Relaxed structures from a DFT study of Mo (Im-3m); in biaxial tension in (111)

They can include metastable forms, forms that only their symmetry keeps from distorting, and reference structures, such as a clean host or a free molecule. Many lattices were held, and may come from another functional.

The crystal (Mo), relaxed in r2SCAN with its biaxial tensile strain held at 0.8% and its other strains free:
{"group": "R-3m", "cell": {"a": 4.492, "c": 2.708}, "sites": [["Mo", "3a", 0, 0, 0]]}

The crystal (Mo), relaxed in r2SCAN with its biaxial tensile strain held at 2% and its other strains free:
{"group": "R-3m", "cell": {"a": 4.546, "c": 2.68}, "sites": [["Mo", "3a", 0, 0, 0]]}

The crystal (Mo), relaxed in r2SCAN with its biaxial tensile strain held at 4% and its other strains free:
{"group": "R-3m", "cell": {"a": 4.635, "c": 2.64}, "sites": [["Mo", "3a", 0, 0, 0]]}

The crystal (Mo), relaxed in r2SCAN with its biaxial tensile strain held at 6% and its other strains free:
{"group": "R-3m", "cell": {"a": 4.724, "c": 2.605}, "sites": [["Mo", "3a", 0, 0, 0]]}

The crystal (Mo), relaxed in r2SCAN with its biaxial tensile strain held at 8% and its other strains free:
{"group": "R-3m", "cell": {"a": 4.813, "c": 2.576}, "sites": [["Mo", "3a", 0, 0, 0]]}

The crystal (Mo), relaxed in r2SCAN with its biaxial tensile strain held at 10% and its other strains free:
{"group": "R-3m", "cell": {"a": 4.902, "c": 2.548}, "sites": [["Mo", "3a", 0, 0, 0]]}

The crystal (Mo), relaxed in r2SCAN with its biaxial tensile strain held at 12% and its other strains free:
{"group": "R-3m", "cell": {"a": 4.992, "c": 2.523}, "sites": [["Mo", "3a", 0, 0, 0]]}

The crystal (Mo), relaxed in r2SCAN with its biaxial tensile strain held at 14% and its other strains free:
{"group": "R-3m", "cell": {"a": 5.081, "c": 2.5}, "sites": [["Mo", "3a", 0, 0, 0]]}

The crystal (Mo), relaxed in r2SCAN with its biaxial tensile strain held at 16% and its other strains free:
{"group": "R-3m", "cell": {"a": 5.17, "c": 2.475}, "sites": [["Mo", "3a", 0, 0, 0]]}

The crystal (Mo), relaxed in r2SCAN with its biaxial tensile strain held at 20% and its other strains free:
{"group": "R-3m", "cell": {"a": 5.348, "c": 2.425}, "sites": [["Mo", "3a", 0, 0, 0]]}

The crystal (Mo), relaxed in r2SCAN with its biaxial tensile strain held at 22% and its other strains free:
{"group": "R-3m", "cell": {"a": 5.437, "c": 2.403}, "sites": [["Mo", "3a", 0, 0, 0]]}

The crystal (Mo), relaxed in r2SCAN with its biaxial tensile strain held at 24% and its other strains free:
{"group": "R-3m", "cell": {"a": 5.526, "c": 2.384}, "sites": [["Mo", "3a", 0, 0, 0]]}

The crystal (Mo), relaxed in r2SCAN with its biaxial tensile strain held at 18% and its other strains free:
{"group": "R-3m", "cell": {"a": 5.259, "c": 2.448}, "sites": [["Mo", "3a", 0, 0, 0]]}

The crystal (Mo), relaxed in PBEsol with its biaxial tensile strain held at 0.8% and its other strains free:
{"group": "R-3m", "cell": {"a": 4.462, "c": 2.69}, "sites": [["Mo", "3a", 0, 0, 0]]}

The crystal (Mo), relaxed in PBEsol with its biaxial tensile strain held at 2% and its other strains free:
{"group": "R-3m", "cell": {"a": 4.516, "c": 2.662}, "sites": [["Mo", "3a", 0, 0, 0]]}

The crystal (Mo), relaxed in PBEsol with its biaxial tensile strain held at 4% and its other strains free:
{"group": "R-3m", "cell": {"a": 4.604, "c": 2.62}, "sites": [["Mo", "3a", 0, 0, 0]]}

The crystal (Mo), relaxed in PBEsol with its biaxial tensile strain held at 6% and its other strains free:
{"group": "R-3m", "cell": {"a": 4.693, "c": 2.586}, "sites": [["Mo", "3a", 0, 0, 0]]}

The crystal (Mo), relaxed in PBEsol with its biaxial tensile strain held at 8% and its other strains free:
{"group": "R-3m", "cell": {"a": 4.781, "c": 2.555}, "sites": [["Mo", "3a", 0, 0, 0]]}

The crystal (Mo), relaxed in PBEsol with its biaxial tensile strain held at 10% and its other strains free:
{"group": "R-3m", "cell": {"a": 4.87, "c": 2.529}, "sites": [["Mo", "3a", 0, 0, 0]]}

The crystal (Mo), relaxed in PBEsol with its biaxial tensile strain held at 12% and its other strains free:
{"group": "R-3m", "cell": {"a": 4.958, "c": 2.505}, "sites": [["Mo", "3a", 0, 0, 0]]}

The crystal (Mo), relaxed in PBEsol with its biaxial tensile strain held at 14% and its other strains free:
{"group": "R-3m", "cell": {"a": 5.047, "c": 2.482}, "sites": [["Mo", "3a", 0, 0, 0]]}

The crystal (Mo), relaxed in PBEsol with its biaxial tensile strain held at 16% and its other strains free:
{"group": "R-3m", "cell": {"a": 5.135, "c": 2.459}, "sites": [["Mo", "3a", 0, 0, 0]]}

The crystal (Mo), relaxed in PBEsol with its biaxial tensile strain held at 18% and its other strains free:
{"group": "R-3m", "cell": {"a": 5.224, "c": 2.436}, "sites": [["Mo", "3a", 0, 0, 0]]}

The crystal (Mo), relaxed in PBEsol with its biaxial tensile strain held at 22% and its other strains free:
{"group": "R-3m", "cell": {"a": 5.401, "c": 2.398}, "sites": [["Mo", "3a", 0, 0, 0]]}

The crystal (Mo), relaxed in PBEsol with its biaxial tensile strain held at 24% and its other strains free:
{"group": "R-3m", "cell": {"a": 5.49, "c": 2.38}, "sites": [["Mo", "3a", 0, 0, 0]]}

The crystal (Mo), relaxed in PBEsol with its biaxial tensile strain held at 26% and its other strains free:
{"group": "R-3m", "cell": {"a": 5.578, "c": 2.365}, "sites": [["Mo", "3a", 0, 0, 0]]}

The crystal (Mo), relaxed in PBEsol with its biaxial tensile strain held at 20% and its other strains free:
{"group": "R-3m", "cell": {"a": 5.312, "c": 2.414}, "sites": [["Mo", "3a", 0, 0, 0]]}

The crystal (Mo), relaxed in RPBE with its biaxial tensile strain held at 0.8% and its other strains free:
{"group": "R-3m", "cell": {"a": 4.527, "c": 2.729}, "sites": [["Mo", "3a", 0, 0, 0]]}

The crystal (Mo), relaxed in RPBE with its biaxial tensile strain held at 2% and its other strains free:
{"group": "R-3m", "cell": {"a": 4.581, "c": 2.701}, "sites": [["Mo", "3a", 0, 0, 0]]}

The crystal (Mo), relaxed in RPBE with its biaxial tensile strain held at 4% and its other strains free:
{"group": "R-3m", "cell": {"a": 4.671, "c": 2.66}, "sites": [["Mo", "3a", 0, 0, 0]]}

The crystal (Mo), relaxed in RPBE with its biaxial tensile strain held at 6% and its other strains free:
{"group": "R-3m", "cell": {"a": 4.76, "c": 2.625}, "sites": [["Mo", "3a", 0, 0, 0]]}

The crystal (Mo), relaxed in RPBE with its biaxial tensile strain held at 8% and its other strains free:
{"group": "R-3m", "cell": {"a": 4.85, "c": 2.595}, "sites": [["Mo", "3a", 0, 0, 0]]}

The crystal (Mo), relaxed in RPBE with its biaxial tensile strain held at 10% and its other strains free:
{"group": "R-3m", "cell": {"a": 4.94, "c": 2.57}, "sites": [["Mo", "3a", 0, 0, 0]]}

The crystal (Mo), relaxed in RPBE with its biaxial tensile strain held at 12% and its other strains free:
{"group": "R-3m", "cell": {"a": 5.03, "c": 2.545}, "sites": [["Mo", "3a", 0, 0, 0]]}

The crystal (Mo), relaxed in RPBE with its biaxial tensile strain held at 14% and its other strains free:
{"group": "R-3m", "cell": {"a": 5.12, "c": 2.523}, "sites": [["Mo", "3a", 0, 0, 0]]}

The crystal (Mo), relaxed in RPBE with its biaxial tensile strain held at 16% and its other strains free:
{"group": "R-3m", "cell": {"a": 5.209, "c": 2.5}, "sites": [["Mo", "3a", 0, 0, 0]]}

The crystal (Mo), relaxed in RPBE with its biaxial tensile strain held at 18% and its other strains free:
{"group": "R-3m", "cell": {"a": 5.299, "c": 2.475}, "sites": [["Mo", "3a", 0, 0, 0]]}

The crystal (Mo), relaxed in RPBE with its biaxial tensile strain held at 22% and its other strains free:
{"group": "R-3m", "cell": {"a": 5.479, "c": 2.435}, "sites": [["Mo", "3a", 0, 0, 0]]}

The crystal (Mo), relaxed in RPBE with its biaxial tensile strain held at 24% and its other strains free:
{"group": "R-3m", "cell": {"a": 5.569, "c": 2.418}, "sites": [["Mo", "3a", 0, 0, 0]]}

The crystal (Mo), relaxed in RPBE with its biaxial tensile strain held at 20% and its other strains free:
{"group": "R-3m", "cell": {"a": 5.389, "c": 2.453}, "sites": [["Mo", "3a", 0, 0, 0]]}
